Relaxed structures from a DFT study of cyclo[C(C)CCHC(CC)CHCH] adsorbed on Ru(0001)

They can include metastable forms and reference structures, such as a clean host or a free molecule. Learned potentials proposed many of the starting structures, and made any amorphous part.

A slab (C9H3Ru64), relaxed in rev-vdW-DF2 with the first 32 atoms held:
76
Lattice="10.8425 0 0 -5.4212 9.3898 0 0 0 22.5" pbc="T T F"
Ru 0 1.565 6
Ru 2.711 1.565 6
Ru 5.421 1.565 6
Ru 8.132 1.565 6
Ru -1.355 3.912 6
Ru 1.355 3.912 6
Ru 4.066 3.912 6
Ru 6.777 3.912 6
Ru -2.711 6.26 6
Ru 0 6.26 6
Ru 2.711 6.26 6
Ru 5.421 6.26 6
Ru -4.066 8.607 6
Ru -1.355 8.607 6
Ru 1.355 8.607 6
Ru 4.066 8.607 6
Ru 1.355 0.783 8.138
Ru 4.066 0.783 8.138
Ru 6.777 0.783 8.138
Ru 9.487 0.783 8.138
Ru 0 3.13 8.138
Ru 2.711 3.13 8.138
Ru 5.421 3.13 8.138
Ru 8.132 3.13 8.138
Ru -1.355 5.477 8.138
Ru 1.355 5.477 8.138
Ru 4.066 5.477 8.138
Ru 6.777 5.477 8.138
Ru -2.711 7.825 8.138
Ru 0 7.825 8.138
Ru 2.711 7.825 8.138
Ru 5.421 7.825 8.138
Ru 8.141 1.542 10.238
Ru 4.031 8.606 10.228
Ru 0.011 1.559 10.29
Ru 2.72 1.552 10.278
Ru 5.434 1.558 10.292
Ru -1.333 3.903 10.251
Ru 1.366 3.904 10.257
Ru 4.072 3.909 10.284
Ru 6.758 3.908 10.255
Ru 2.728 6.247 10.277
Ru 5.428 6.249 10.272
Ru -2.712 6.271 10.252
Ru 0.013 6.257 10.263
Ru -4.061 8.605 10.277
Ru -1.346 8.609 10.258
Ru 1.358 8.607 10.286
Ru 4.089 0.765 12.343
Ru 2.688 3.118 12.333
Ru 5.376 3.138 12.34
Ru 8.112 3.145 12.292
Ru 4.045 5.44 12.344
Ru -1.313 5.462 12.312
Ru 1.395 5.479 12.316
Ru 0.023 7.838 12.335
Ru 2.703 7.763 12.322
Ru 6.726 0.739 12.435
Ru 9.569 0.716 12.371
Ru 1.364 0.824 12.352
Ru 0.004 3.099 12.438
Ru 6.812 5.474 12.43
Ru -2.666 7.805 12.446
Ru 5.358 7.845 12.388
C 8.202 1.502 13.589
C 6.504 7.246 13.801
C -1.302 3.53 14.025
C -3.196 6.646 14.19
C 8.423 2.669 14.422
C -1.39 4.945 14.397
C -2.756 5.411 14.721
H -0.54 5.45 14.87
C 7.443 3.17 15.377
C 7.243 4.515 15.485
H 6.792 2.454 15.883
H 6.405 4.925 16.052

A slab (C9H3Ru64), relaxed in rev-vdW-DF2 with the first 32 atoms held:
76
Lattice="10.8425 0 0 -5.4212 9.3898 0 0 0 22.5" pbc="T T F"
Ru 0 1.565 6
Ru 2.711 1.565 6
Ru 5.421 1.565 6
Ru 8.132 1.565 6
Ru -1.355 3.912 6
Ru 1.355 3.912 6
Ru 4.066 3.912 6
Ru 6.777 3.912 6
Ru -2.711 6.26 6
Ru 0 6.26 6
Ru 2.711 6.26 6
Ru 5.421 6.26 6
Ru -4.066 8.607 6
Ru -1.355 8.607 6
Ru 1.355 8.607 6
Ru 4.066 8.607 6
Ru 1.355 0.783 8.138
Ru 4.066 0.783 8.138
Ru 6.777 0.783 8.138
Ru 9.487 0.783 8.138
Ru 0 3.13 8.138
Ru 2.711 3.13 8.138
Ru 5.421 3.13 8.138
Ru 8.132 3.13 8.138
Ru -1.355 5.477 8.138
Ru 1.355 5.477 8.138
Ru 4.066 5.477 8.138
Ru 6.777 5.477 8.138
Ru -2.711 7.825 8.138
Ru 0 7.825 8.138
Ru 2.711 7.825 8.138
Ru 5.421 7.825 8.138
Ru 0.018 1.522 10.239
Ru 5.405 1.581 10.239
Ru 8.124 1.568 10.24
Ru -1.377 3.933 10.244
Ru 1.387 3.917 10.245
Ru 1.363 8.592 10.241
Ru 2.714 1.567 10.3
Ru 4.068 3.918 10.278
Ru 6.787 3.9 10.277
Ru 5.44 6.249 10.28
Ru -2.705 6.259 10.272
Ru 0.024 6.259 10.305
Ru 2.696 6.251 10.282
Ru -4.047 8.595 10.265
Ru -1.332 8.59 10.286
Ru 4.069 8.588 10.272
Ru -0.043 3.095 12.236
Ru 4.058 0.797 12.331
Ru 6.764 0.825 12.321
Ru 5.402 3.121 12.329
Ru -1.38 5.534 12.338
Ru 4.103 5.501 12.328
Ru 6.781 5.469 12.329
Ru -2.689 7.823 12.333
Ru 5.441 7.764 12.32
Ru 1.43 0.749 12.414
Ru 9.512 0.723 12.393
Ru 2.78 3.088 12.437
Ru 8.159 3.147 12.409
Ru 2.757 7.766 12.398
Ru 1.344 5.438 12.452
Ru 0.015 7.809 12.469
C 1.297 3.783 13.639
C 1.389 8.615 13.764
C 0.409 1.476 14.046
C 7.74 0.166 14.059
C 0.272 2.915 14.294
C 10.189 0.562 14.442
C 8.818 1.05 14.46
C 8.615 2.513 14.573
C -1.087 3.386 14.559
H 5.001 8.929 14.755
H -1.229 4.426 14.873
H 7.697 2.865 15.052

A slab (C9H3Ru64), relaxed in rev-vdW-DF2 with the first 32 atoms held:
76
Lattice="10.8425 0 0 -5.4212 9.3898 0 0 0 22.5" pbc="T T F"
Ru 0 1.565 6
Ru 2.711 1.565 6
Ru 5.421 1.565 6
Ru 8.132 1.565 6
Ru -1.355 3.912 6
Ru 1.355 3.912 6
Ru 4.066 3.912 6
Ru 6.777 3.912 6
Ru -2.711 6.26 6
Ru 0 6.26 6
Ru 2.711 6.26 6
Ru 5.421 6.26 6
Ru -4.066 8.607 6
Ru -1.355 8.607 6
Ru 1.355 8.607 6
Ru 4.066 8.607 6
Ru 1.355 0.783 8.138
Ru 4.066 0.783 8.138
Ru 6.777 0.783 8.138
Ru 9.487 0.783 8.138
Ru 0 3.13 8.138
Ru 2.711 3.13 8.138
Ru 5.421 3.13 8.138
Ru 8.132 3.13 8.138
Ru -1.355 5.477 8.138
Ru 1.355 5.477 8.138
Ru 4.066 5.477 8.138
Ru 6.777 5.477 8.138
Ru -2.711 7.825 8.138
Ru 0 7.825 8.138
Ru 2.711 7.825 8.138
Ru 5.421 7.825 8.138
Ru 5.412 1.507 10.232
Ru 0.039 1.586 10.227
Ru 8.15 1.56 10.24
Ru 4.034 3.929 10.235
Ru 6.795 3.939 10.243
Ru 4.076 8.583 10.245
Ru 2.732 1.563 10.307
Ru -1.336 3.92 10.25
Ru 1.373 3.914 10.28
Ru -2.721 6.257 10.279
Ru -0.004 6.262 10.284
Ru 2.718 6.257 10.272
Ru 5.434 6.265 10.343
Ru -4.083 8.586 10.303
Ru -1.364 8.594 10.285
Ru 1.363 8.592 10.27
Ru 5.426 3.071 12.213
Ru 1.372 0.812 12.333
Ru 9.526 0.841 12.3
Ru 0.029 3.127 12.318
Ru 8.149 3.135 12.286
Ru -1.349 5.476 12.324
Ru 1.308 5.497 12.338
Ru -0.015 7.783 12.329
Ru 4.051 0.735 12.386
Ru 6.759 0.756 12.427
Ru 2.656 3.097 12.438
Ru 4.058 5.498 12.42
Ru -2.764 7.788 12.353
Ru 2.632 7.765 12.408
Ru 6.782 5.418 12.522
Ru 5.395 7.837 12.516
C 4.105 3.915 13.614
C 3.893 8.717 13.743
C 8.484 0.404 14.012
C 6.583 3.749 14.037
C 5.218 3.236 14.292
C 7.47 1.364 14.435
C 7.718 2.847 14.352
C 6.118 0.916 14.68
C 5.026 1.836 14.656
H 8.574 3.241 14.911
H 4.051 1.52 15.039
H 0.526 9.29 15.042
